Relaxed structures: Fm-3m CaF2(111) on F-43m AlP(111)A

4 cells of CaF2(111) on 4 of AlP(111)A, with [1-10] along [10-1]; the film is strained by +0.7% and +0.7% in the plane and −0.6% along its normal. The learned potential PET-MAD placed the film on the substrate, for up to three pairs of terminations. DFT then relaxed up to 6 Å on each side of the interface, with the rest of the substrate held and the rest of the film rigid, and the same atoms of each slab alone.

The interface (28 Al, 24 Ca, 48 F and 28 P atoms), relaxed in r2SCAN+rVV10:
128
Lattice="7.7267 0 0 3.8633 6.6915 0 0 0 53.76" pbc="T T F"
Al 1.93 1.121 7.234
P 9.656 5.578 7.961
P 3.769 2.177 8.132
P 7.816 2.178 8.128
P 5.794 5.691 8.129
Al 5.791 3.353 8.652
Al 9.656 3.514 9.007
Al 7.87 6.61 9.008
Al 11.445 6.61 9.006
P 5.795 3.346 11.12
P 9.659 3.352 11.346
P 7.732 6.689 11.347
P 11.585 6.688 11.346
Al 1.932 1.115 12.07
Al 5.795 1.115 12.07
Al 3.863 4.461 12.07
Al 7.727 4.461 12.07
P 1.932 1.115 14.436
P 5.795 1.115 14.436
P 3.863 4.461 14.436
P 7.727 4.461 14.436
Al 3.863 2.231 15.224
Al 7.727 2.231 15.224
Al 5.795 5.576 15.224
Al 9.658 5.576 15.224
P 3.863 2.231 17.59
P 7.727 2.231 17.59
P 5.795 5.576 17.59
P 9.658 5.576 17.59
Al 0 0 18.379
Al 3.863 0 18.379
Al 1.932 3.346 18.379
Al 5.795 3.346 18.379
P 0 0 20.744
P 3.863 0 20.744
P 1.932 3.346 20.744
P 5.795 3.346 20.744
Al 1.932 1.115 21.533
Al 5.795 1.115 21.533
Al 3.863 4.461 21.533
Al 7.727 4.461 21.533
P 1.922 1.108 23.897
P 5.807 1.108 23.897
P 3.864 4.472 23.897
P 7.728 4.46 23.918
Al 3.864 2.229 24.612
Al 7.727 2.221 24.734
Al 5.788 5.579 24.734
Al 9.667 5.579 24.735
P 3.865 2.228 27.007
P 7.728 2.031 27.09
P 5.626 5.673 27.09
P 9.832 5.673 27.09
Al 5.913 3.41 27.416
Al 9.544 3.41 27.416
Al 7.729 6.555 27.416
F 5.811 3.35 29.298
F 9.647 3.351 29.298
F 7.729 6.673 29.298
F 3.866 6.688 29.903
Ca 3.866 2.227 30.142
Ca 7.729 2.168 30.121
Ca 5.747 5.603 30.121
Ca 9.712 5.603 30.12
F 2.039 1.173 30.901
F 5.693 1.173 30.9
F 3.866 4.336 30.901
F 7.729 4.457 30.856
F 7.73 2.214 32.439
F 5.787 5.579 32.439
F 9.673 5.579 32.439
F 3.866 2.227 32.523
Ca 1.936 1.112 33.233
Ca 5.796 1.112 33.233
Ca 3.866 4.455 33.233
Ca 7.73 4.457 33.21
F 5.814 3.351 33.995
F 9.645 3.351 33.995
F 3.866 6.687 34.001
F 7.73 6.669 33.995
F 1.935 1.111 35.562
F 5.798 1.111 35.562
F 3.867 4.457 35.562
F 7.73 4.457 35.562
Ca 1.935 3.341 36.333
Ca 5.798 3.341 36.333
Ca 3.867 6.687 36.333
Ca 7.73 6.687 36.333
F 3.867 2.226 37.104
F 7.73 2.226 37.104
F 5.798 5.572 37.104
F 9.662 5.572 37.104
F 1.935 3.341 38.675
F 5.798 3.341 38.675
F 3.867 6.687 38.675
F 7.73 6.687 38.675
Ca 3.867 2.226 39.446
Ca 7.73 2.226 39.446
Ca 5.798 5.572 39.446
Ca 9.662 5.572 39.446
F 1.935 1.111 40.218
F 5.798 1.111 40.218
F 3.867 4.457 40.218
F 7.73 4.457 40.218
F 3.867 2.224 41.79
F 7.73 2.224 41.79
F 5.799 5.57 41.79
F 9.662 5.57 41.79
Ca 1.932 1.11 42.566
Ca 5.795 1.11 42.566
Ca 3.863 4.456 42.566
Ca 7.727 4.456 42.566
F 1.936 3.341 43.337
F 5.799 3.341 43.337
F 3.868 6.686 43.337
F 7.731 6.686 43.337
F 1.94 1.111 44.883
F 5.804 1.111 44.883
F 3.872 4.457 44.883
F 7.735 4.457 44.883
Ca 1.938 3.34 45.662
Ca 5.801 3.34 45.662
Ca 3.869 6.685 45.662
Ca 7.733 6.685 45.662
F 3.872 2.228 46.459
F 7.735 2.228 46.459
F 5.804 5.574 46.459
F 9.667 5.574 46.459

The strained slab of Fm-3m CaF2(111) alone (24 Ca and 48 F atoms), relaxed in r2SCAN+rVV10:
72
Lattice="7.7267 0 0 3.8633 6.6915 0 0 0 30.24" pbc="T T F"
F 1.939 3.339 6.573
F 5.803 3.339 6.573
F 3.871 6.685 6.573
F 7.734 6.685 6.573
Ca 3.871 2.223 7.355
Ca 7.734 2.223 7.355
Ca 5.802 5.569 7.355
Ca 9.666 5.569 7.355
F 1.939 1.108 8.132
F 5.803 1.108 8.132
F 3.871 4.454 8.132
F 7.734 4.454 8.132
F 3.87 2.224 9.674
F 7.733 2.224 9.674
F 5.802 5.569 9.674
F 9.665 5.569 9.674
Ca 1.938 1.108 10.453
Ca 5.801 1.108 10.453
Ca 3.869 4.454 10.453
Ca 7.733 4.454 10.453
F 1.938 3.339 11.223
F 5.801 3.339 11.223
F 3.87 6.685 11.223
F 7.733 6.685 11.223
F 1.936 1.108 12.791
F 5.8 1.108 12.791
F 3.868 4.454 12.791
F 7.731 4.454 12.791
Ca 1.936 3.339 13.562
Ca 5.8 3.339 13.562
Ca 3.868 6.685 13.562
Ca 7.731 6.685 13.562
F 3.868 2.224 14.334
F 7.731 2.224 14.334
F 5.8 5.569 14.334
F 9.663 5.569 14.334
F 1.936 3.339 15.905
F 5.8 3.339 15.905
F 3.868 6.685 15.905
F 7.731 6.685 15.905
Ca 3.868 2.224 16.676
Ca 7.731 2.224 16.676
Ca 5.8 5.569 16.676
Ca 9.663 5.569 16.676
F 1.936 1.108 17.448
F 5.8 1.108 17.448
F 3.868 4.454 17.448
F 7.731 4.454 17.448
F 3.868 2.222 19.02
F 7.732 2.222 19.02
F 5.8 5.568 19.02
F 9.663 5.568 19.02
Ca 1.933 1.108 19.795
Ca 5.796 1.108 19.795
Ca 3.865 4.454 19.795
Ca 7.728 4.454 19.795
F 1.937 3.338 20.567
F 5.801 3.338 20.567
F 3.869 6.684 20.567
F 7.732 6.684 20.567
F 1.942 1.109 22.113
F 5.805 1.109 22.113
F 3.873 4.455 22.113
F 7.737 4.455 22.113
Ca 1.939 3.337 22.892
Ca 5.802 3.337 22.892
Ca 3.871 6.683 22.892
Ca 7.734 6.683 22.892
F 3.873 2.226 23.689
F 7.737 2.226 23.689
F 5.805 5.572 23.689
F 9.668 5.572 23.689

The interface (28 Al, 24 Ca, 48 F and 28 P atoms), relaxed in r2SCAN+rVV10:
128
Lattice="7.7267 0 0 3.8633 6.6915 0 0 0 53.76" pbc="T T F"
P 3.901 2.259 6.794
P 7.685 2.257 6.793
P 5.793 5.533 6.792
Al 0.399 0.234 7.786
Al 3.464 0.234 7.787
Al 1.93 2.893 7.786
Al 5.794 3.351 7.754
P 5.795 3.35 10.131
P 9.658 3.374 10.104
P 7.748 6.683 10.106
P 11.57 6.683 10.104
Al 1.931 1.119 10.899
Al 5.796 1.139 10.892
Al 3.88 4.456 10.893
Al 7.71 4.455 10.893
P 1.932 1.115 13.266
P 5.795 1.115 13.266
P 3.863 4.461 13.266
P 7.727 4.461 13.266
Al 3.863 2.231 14.054
Al 7.727 2.231 14.054
Al 5.795 5.576 14.054
Al 9.658 5.576 14.054
P 3.863 2.231 16.42
P 7.727 2.231 16.42
P 5.795 5.576 16.42
P 9.658 5.576 16.42
Al 0 0 17.209
Al 3.863 0 17.209
Al 1.932 3.346 17.209
Al 5.795 3.346 17.209
P 0 0 19.575
P 3.863 0 19.575
P 1.932 3.346 19.575
P 5.795 3.346 19.575
Al 1.932 1.115 20.363
Al 5.795 1.115 20.363
Al 3.863 4.461 20.363
Al 7.727 4.461 20.363
P 1.931 1.208 22.711
P 3.782 4.414 22.71
P 7.807 4.414 22.71
P 5.796 1.116 22.816
Al 5.795 5.576 23.039
Al 3.874 2.223 23.674
Al 7.717 2.224 23.677
Al 9.658 5.588 23.674
P 5.792 5.574 25.255
P 3.88 2.219 26.145
P 9.657 5.595 26.143
P 7.715 2.224 26.15
Al 5.793 3.681 26.64
Al 4.154 6.522 26.64
Al 7.431 6.519 26.638
Al 1.937 3.349 26.892
P 5.79 5.572 28.241
F 1.95 3.359 28.666
F 7.552 0.023 30.044
F 5.737 3.167 30.037
F 3.938 0.032 30.102
Ca 3.917 4.481 30.549
Ca 1.879 0.929 30.575
Ca 5.753 1.081 30.648
Ca 7.551 4.491 30.571
F 3.545 2.345 31.299
F 7.925 2.334 31.29
F 9.607 5.228 31.301
F 5.729 5.525 31.476
F 5.742 1.074 32.855
F 1.873 1.034 32.956
F 3.837 4.434 32.961
F 7.638 4.433 32.956
Ca 3.779 2.203 33.672
Ca 7.697 2.202 33.676
Ca 9.602 5.5 33.671
Ca 5.736 5.53 33.753
F 5.739 3.265 34.466
F 9.6 3.301 34.461
F 7.702 6.666 34.463
F 11.502 6.667 34.465
F 3.806 2.186 36.033
F 7.67 2.186 36.033
F 5.738 5.532 36.033
F 9.601 5.532 36.033
Ca 5.738 3.301 36.804
Ca 9.601 3.301 36.804
Ca 7.67 6.647 36.804
Ca 11.533 6.647 36.804
F 1.875 1.071 37.575
F 5.738 1.071 37.575
F 3.806 4.417 37.575
F 7.67 4.417 37.575
F 5.738 3.301 39.146
F 9.601 3.301 39.146
F 7.67 6.647 39.146
F 11.533 6.647 39.146
Ca 1.875 1.071 39.917
Ca 5.738 1.071 39.917
Ca 3.806 4.417 39.917
Ca 7.67 4.417 39.917
F 3.806 2.186 40.689
F 7.67 2.186 40.689
F 5.738 5.532 40.689
F 9.601 5.532 40.689
F 1.875 1.073 42.261
F 5.738 1.073 42.261
F 3.807 4.418 42.261
F 7.67 4.418 42.261
Ca 3.803 2.187 43.037
Ca 7.666 2.187 43.037
Ca 5.735 5.532 43.037
Ca 9.598 5.532 43.037
F 5.739 3.302 43.809
F 9.602 3.302 43.809
F 7.671 6.648 43.809
F 11.534 6.648 43.809
F 3.812 2.186 45.354
F 7.675 2.186 45.354
F 5.744 5.532 45.354
F 9.607 5.532 45.354
Ca 5.741 3.303 46.133
Ca 9.604 3.303 46.133
Ca 7.673 6.649 46.133
Ca 11.536 6.649 46.133
F 1.88 1.069 46.93
F 5.743 1.069 46.93
F 3.812 4.414 46.93
F 7.675 4.414 46.93
